Relaxed structures: R-3m PtCoO2(01-12) on F-43m ScAuSn(110)

5 cells of PtCoO2(01-12) on 3 of ScAuSn(110), with [01-1-1] along [001]; the film is strained by +4.7% and −2.8% in the plane and −0.7% along its normal. The learned potential PET-MAD placed the film on the substrate, for up to three pairs of terminations. DFT then relaxed up to 6 Å on each side of the interface, with the rest of the substrate held and the rest of the film rigid, and the same atoms of each slab alone.

The interface (30 Au, 25 Co, 50 O, 25 Pt, 30 Sc and 30 Sn atoms), relaxed in r2SCAN+rVV10:
190
Lattice="0 6.4499 0 -13.6822 0 0 0 0 46.08" pbc="T T F"
Sn -11.407 0.13 6.64
Sn -6.846 0.13 6.64
Sn -2.285 0.13 6.64
Au -9.123 4.958 6.92
Au -4.562 4.958 6.92
Au -0.001 4.958 6.92
Sc -11.403 3.28 6.971
Sc -6.842 3.28 6.971
Sc -2.281 3.28 6.971
Sc -13.681 0.005 9.136
Sc -9.12 0.005 9.136
Sc -4.559 0.005 9.136
Sn -9.123 3.204 9.147
Sn -4.562 3.204 9.147
Sn -0.001 3.204 9.147
Au -11.401 1.576 9.163
Au -6.84 1.576 9.163
Au -2.279 1.576 9.163
Sn -11.402 0 11.434
Sn -6.841 0 11.434
Sn -2.28 0 11.434
Sc -11.402 3.225 11.434
Sc -6.841 3.225 11.434
Sc -2.28 3.225 11.434
Au -9.121 4.837 11.434
Au -4.561 4.837 11.434
Au 0 4.837 11.434
Sc -9.121 0 13.715
Sc -4.561 0 13.715
Sc 0 0 13.715
Au -11.402 1.613 13.715
Au -6.841 1.613 13.715
Au -2.28 1.613 13.715
Sn -9.121 3.225 13.715
Sn -4.561 3.225 13.715
Sn 0 3.225 13.715
Sn -11.402 0 15.995
Sn -6.841 0 15.995
Sn -2.28 0 15.995
Sc -11.402 3.225 15.995
Sc -6.841 3.225 15.995
Sc -2.28 3.225 15.995
Au -9.121 4.837 15.995
Au -4.561 4.837 15.995
Au 0 4.837 15.995
Sc -9.121 0 18.275
Sc -4.561 0 18.275
Sc 0 0 18.275
Au -11.402 1.613 18.275
Au -6.841 1.613 18.275
Au -2.28 1.613 18.275
Sn -9.121 3.225 18.275
Sn -4.561 3.225 18.275
Sn 0 3.225 18.275
Sn -11.402 0 20.556
Sn -6.841 0 20.556
Sn -2.28 0 20.556
Sc -11.402 3.225 20.556
Sc -6.841 3.225 20.556
Sc -2.28 3.225 20.556
Au -9.121 4.837 20.556
Au -4.561 4.837 20.556
Au 0 4.837 20.556
Sc -9.121 0 22.836
Sc -4.561 0 22.836
Sc 0 0 22.836
Au -11.402 1.613 22.836
Au -6.841 1.613 22.836
Au -2.28 1.613 22.836
Sn -9.121 3.225 22.836
Sn -4.561 3.225 22.836
Sn 0 3.225 22.836
Sc -6.837 3.28 25.042
Sc -11.4 3.264 25.14
Sc -2.286 3.274 25.056
Au -13.67 4.873 25.146
Au -9.136 4.874 25.143
Au -4.558 4.854 25.063
Sn -6.833 6.435 25.072
Sn -2.288 6.441 25.088
Sn -11.401 0.052 25.239
Au -6.757 1.672 27.177
Au -2.374 1.673 27.206
Au -11.392 1.776 27.445
Sn -9.025 3.123 27.359
Sn -0.087 3.118 27.363
Sn -4.573 3.272 27.38
Sc -4.576 6.379 27.442
Sc -8.764 6.165 27.75
Sc -0.305 6.174 27.753
O -7.292 5.53 29.093
O -1.755 5.532 29.108
O -12.714 5.544 29.207
O -10.02 5.545 29.214
O -4.519 5.614 29.277
Co -5.875 4.321 29.64
Co -3.167 4.322 29.65
Co -11.366 4.293 29.701
Co -8.643 4.281 29.66
Co -0.405 4.281 29.663
Pt -12.729 1.073 29.816
Pt -10.003 1.076 29.813
Pt -7.263 1.06 29.778
Pt -4.52 1.131 29.838
Pt -1.781 1.062 29.79
O -12.728 3.091 30.249
O -10.002 3.093 30.248
O -7.247 3.09 30.191
O -4.522 3.147 30.248
O -1.797 3.09 30.2
O -11.364 4.797 31.571
O -8.62 4.803 31.598
O -5.906 4.813 31.578
O -3.139 4.812 31.578
O -0.423 4.803 31.602
Pt -11.363 0.317 32.112
Pt -8.623 0.327 32.105
Pt -5.893 0.327 32.109
Pt -3.152 0.326 32.111
Pt -0.422 0.326 32.109
Co -12.736 3.575 32.071
Co -9.99 3.575 32.069
Co -7.257 3.577 32.051
Co -4.523 3.596 32.066
Co -1.788 3.577 32.054
O -11.363 2.333 32.571
O -8.624 2.337 32.566
O -5.887 2.342 32.566
O -3.158 2.341 32.566
O -0.42 2.337 32.568
O -12.731 4.039 33.91
O -9.996 4.039 33.91
O -7.258 4.038 33.901
O -4.522 4.041 33.912
O -1.787 4.038 33.903
Co -11.363 2.805 34.402
Co -8.627 2.805 34.402
Co -5.89 2.805 34.402
Co -3.154 2.805 34.402
Co -0.418 2.805 34.402
Pt -12.732 6.03 34.401
Pt -9.995 6.03 34.401
Pt -7.259 6.03 34.401
Pt -4.522 6.03 34.401
Pt -1.786 6.03 34.401
O -12.731 1.587 34.902
O -9.994 1.587 34.902
O -7.258 1.587 34.902
O -4.521 1.587 34.902
O -1.785 1.587 34.902
O -11.363 3.279 36.226
O -8.627 3.279 36.226
O -5.89 3.279 36.226
O -3.154 3.279 36.226
O -0.417 3.279 36.226
Co -12.732 2.061 36.74
Co -9.995 2.061 36.74
Co -7.259 2.061 36.74
Co -4.522 2.061 36.74
Co -1.786 2.061 36.74
Pt -11.364 5.278 36.681
Pt -8.628 5.278 36.681
Pt -5.891 5.278 36.681
Pt -3.155 5.278 36.681
Pt -0.418 5.278 36.681
O -11.363 0.837 37.2
O -8.627 0.837 37.2
O -5.89 0.837 37.2
O -3.154 0.837 37.2
O -0.417 0.837 37.2
O -12.729 2.494 38.619
O -9.992 2.494 38.619
O -7.256 2.494 38.619
O -4.52 2.494 38.619
O -1.783 2.494 38.619
Co -11.36 1.161 39.007
Co -8.624 1.161 39.007
Co -5.887 1.161 39.007
Co -3.151 1.161 39.007
Co -0.414 1.161 39.007
Pt -12.73 4.532 38.971
Pt -9.993 4.532 38.971
Pt -7.257 4.532 38.971
Pt -4.521 4.532 38.971
Pt -1.784 4.532 38.971
O -12.729 0.012 39.468
O -9.992 0.012 39.468
O -7.256 0.012 39.468
O -4.52 0.012 39.468
O -1.783 0.012 39.468

The strained slab of R-3m PtCoO2(01-12) alone (25 Co, 50 O and 25 Pt atoms), relaxed in r2SCAN+rVV10:
100
Lattice="0 6.4499 0 -13.6822 0 0 0 0 24" pbc="T T F"
O -12.731 5.638 6.916
O -9.995 5.638 6.916
O -7.258 5.638 6.916
O -4.522 5.638 6.916
O -1.785 5.638 6.916
Pt -12.732 1.118 7.415
Pt -9.996 1.118 7.415
Pt -7.259 1.118 7.415
Pt -4.523 1.118 7.415
Pt -1.786 1.118 7.415
Co -11.363 4.501 7.387
Co -8.626 4.501 7.387
Co -5.89 4.501 7.387
Co -3.153 4.501 7.387
Co -0.417 4.501 7.387
O -12.731 3.174 7.796
O -9.995 3.174 7.796
O -7.258 3.174 7.796
O -4.522 3.174 7.796
O -1.785 3.174 7.796
O -11.363 4.838 9.204
O -8.627 4.838 9.204
O -5.89 4.838 9.204
O -3.154 4.838 9.204
O -0.417 4.838 9.204
Pt -11.364 0.377 9.701
Pt -8.627 0.377 9.701
Pt -5.891 0.377 9.701
Pt -3.154 0.377 9.701
Pt -0.418 0.377 9.701
Co -12.731 3.599 9.651
Co -9.995 3.599 9.651
Co -7.258 3.599 9.651
Co -4.522 3.599 9.651
Co -1.785 3.599 9.651
O -11.363 2.366 10.163
O -8.627 2.366 10.163
O -5.89 2.366 10.163
O -3.154 2.366 10.163
O -0.417 2.366 10.163
O -12.732 4.061 11.505
O -9.995 4.061 11.505
O -7.259 4.061 11.505
O -4.522 4.061 11.505
O -1.786 4.061 11.505
Co -11.363 2.83 11.999
Co -8.627 2.83 11.999
Co -5.89 2.83 11.999
Co -3.154 2.83 11.999
Co -0.418 2.83 11.999
Pt -12.732 6.055 11.998
Pt -9.995 6.055 11.998
Pt -7.259 6.055 11.998
Pt -4.522 6.055 11.998
Pt -1.786 6.055 11.998
O -12.731 1.611 12.498
O -9.994 1.611 12.498
O -7.258 1.611 12.498
O -4.521 1.611 12.498
O -1.785 1.611 12.498
O -11.363 3.304 13.823
O -8.627 3.304 13.823
O -5.89 3.304 13.823
O -3.154 3.304 13.823
O -0.417 3.304 13.823
Co -12.732 2.085 14.337
Co -9.995 2.085 14.337
Co -7.259 2.085 14.337
Co -4.522 2.085 14.337
Co -1.786 2.085 14.337
Pt -11.364 5.303 14.277
Pt -8.628 5.303 14.277
Pt -5.891 5.303 14.277
Pt -3.155 5.303 14.277
Pt -0.418 5.303 14.277
O -11.363 0.862 14.796
O -8.627 0.862 14.796
O -5.89 0.862 14.796
O -3.154 0.862 14.796
O -0.417 0.862 14.796
O -12.729 2.519 16.215
O -9.992 2.519 16.215
O -7.256 2.519 16.215
O -4.52 2.519 16.215
O -1.783 2.519 16.215
Co -11.36 1.185 16.604
Co -8.624 1.185 16.604
Co -5.887 1.185 16.604
Co -3.151 1.185 16.604
Co -0.414 1.185 16.604
Pt -12.73 4.557 16.568
Pt -9.993 4.557 16.568
Pt -7.257 4.557 16.568
Pt -4.521 4.557 16.568
Pt -1.784 4.557 16.568
O -12.729 0.037 17.065
O -9.992 0.037 17.065
O -7.256 0.037 17.065
O -4.52 0.037 17.065
O -1.783 0.037 17.065
